Relaxed structures: P4/nmm HfSiS(001) on Im-3m Mo(100)

4 cells of HfSiS(001) on 5 of Mo(100), with [010] along [02-1]; the film is strained by +0.2% and +0.2% in the plane and +0.1% along its normal. The learned potential PET-MAD placed the film on the substrate, for up to three pairs of terminations. DFT then relaxed up to 6 Å on each side of the interface, with the rest of the substrate held and the rest of the film rigid, and the same atoms of each slab alone.

The interface (16 Hf, 40 Mo, 16 S and 16 Si atoms), relaxed in r2SCAN+rVV10:
88
Lattice="3.1488 6.2976 0 -6.2976 3.1488 0 0 0 40.32" pbc="T T F"
Mo -1.565 1.579 6.738
Mo -4.713 4.728 6.738
Mo -1.565 4.728 6.738
Mo 1.584 4.728 6.738
Mo -1.565 7.877 6.738
Mo -6.295 3.149 8.091
Mo -3.146 3.149 8.091
Mo 0.003 3.149 8.091
Mo -3.146 6.298 8.091
Mo 0.003 6.298 8.091
Mo -1.572 1.576 9.75
Mo -4.721 4.724 9.75
Mo -1.572 4.724 9.75
Mo 1.577 4.724 9.75
Mo -1.572 7.873 9.75
Mo 0 0 11.283
Mo -3.149 3.149 11.283
Mo 0 3.149 11.283
Mo -3.149 6.298 11.283
Mo 0 6.298 11.283
Mo -1.562 1.567 12.905
Mo -4.723 4.723 12.908
Mo -1.586 4.732 12.905
Mo 1.566 4.712 12.905
Mo -1.566 7.884 12.905
Mo -3.144 3.141 14.41
Mo -0.004 3.156 14.41
Mo -3.141 6.302 14.41
Mo 0 6.297 14.371
Mo 3.141 6.293 14.41
Mo -1.565 1.536 16.046
Mo -4.723 4.723 16.004
Mo 1.536 4.715 16.046
Mo -1.583 4.763 16.046
Mo -1.535 7.882 16.046
Mo 0 6.298 17.381
Mo -0.038 3.017 17.523
Mo -6.165 3.11 17.522
Mo -3.108 3.281 17.523
Mo -3.281 6.338 17.524
S -4.72 4.724 19.093
S -1.571 3.151 19.479
S -3.144 7.874 19.479
S 0.005 6.3 19.72
Hf -0.814 0.794 20.416
Hf -3.936 2.332 20.416
Hf 0.797 3.97 20.416
Hf -2.325 5.508 20.416
Si 0.013 2.365 22.531
Si -5.507 3.159 22.532
Si -3.152 3.937 22.531
Si -3.93 6.292 22.531
Si -2.357 1.588 22.561
Si -0.782 4.714 22.56
Si 1.59 5.513 22.56
Si -1.58 7.087 22.56
Hf -1.569 3.151 24.697
Hf -4.718 4.725 24.697
Hf 0.005 6.3 24.697
Hf -3.144 7.874 24.697
S -0.782 0.789 25.587
S -3.931 2.364 25.587
S 0.792 3.938 25.587
S -2.357 5.513 25.587
S -1.569 3.151 27.522
S -4.718 4.725 27.522
S 0.005 6.3 27.522
S -3.144 7.874 27.522
Hf -0.782 0.789 28.412
Hf -3.931 2.364 28.412
Hf 0.792 3.938 28.412
Hf -2.357 5.513 28.412
Si -2.357 1.578 30.537
Si 0.004 2.365 30.536
Si -5.506 3.153 30.537
Si -3.145 3.94 30.536
Si -0.783 4.727 30.537
Si 1.578 5.514 30.536
Si -3.932 6.301 30.537
Si -1.571 7.088 30.536
Hf -1.57 3.152 32.652
Hf -4.718 4.727 32.652
Hf 0.005 6.301 32.652
Hf -3.144 7.875 32.652
S -0.783 0.79 33.629
S -3.932 2.365 33.629
S 0.791 3.939 33.629
S -2.357 5.514 33.629

The strained slab of P4/nmm HfSiS(001) alone (16 Hf, 16 S and 16 Si atoms), relaxed in r2SCAN+rVV10:
48
Lattice="3.1488 6.2976 0 -6.2976 3.1488 0 0 0 28" pbc="T T F"
S -1.564 3.154 6.879
S -4.713 4.728 6.879
S 0.01 6.303 6.879
S -3.139 7.877 6.879
Hf -0.777 0.792 7.858
Hf -3.926 2.367 7.858
Hf 0.797 3.941 7.858
Hf -2.351 5.516 7.858
Si -2.352 1.579 9.993
Si 0.01 2.366 9.993
Si -5.5 3.154 9.993
Si -3.139 3.941 9.993
Si -0.777 4.728 9.992
Si 1.585 5.515 9.993
Si -3.926 6.303 9.993
Si -1.564 7.09 9.993
Hf -1.564 3.154 12.143
Hf -4.713 4.728 12.143
Hf 0.01 6.302 12.143
Hf -3.139 7.877 12.143
S -0.777 0.792 13.033
S -3.926 2.366 13.033
S 0.797 3.941 13.033
S -2.351 5.515 13.033
S -1.564 3.154 14.968
S -4.713 4.728 14.968
S 0.01 6.302 14.968
S -3.139 7.877 14.968
Hf -0.777 0.792 15.858
Hf -3.926 2.366 15.858
Hf 0.797 3.941 15.858
Hf -2.351 5.515 15.858
Si -2.352 1.581 17.983
Si 0.009 2.368 17.983
Si -5.501 3.155 17.983
Si -3.14 3.942 17.983
Si -0.778 4.73 17.983
Si 1.583 5.517 17.983
Si -3.926 6.304 17.983
Si -1.565 7.091 17.983
Hf -1.564 3.155 20.098
Hf -4.713 4.729 20.098
Hf 0.01 6.304 20.098
Hf -3.139 7.878 20.098
S -0.778 0.793 21.075
S -3.927 2.367 21.075
S 0.797 3.942 21.075
S -2.352 5.516 21.075
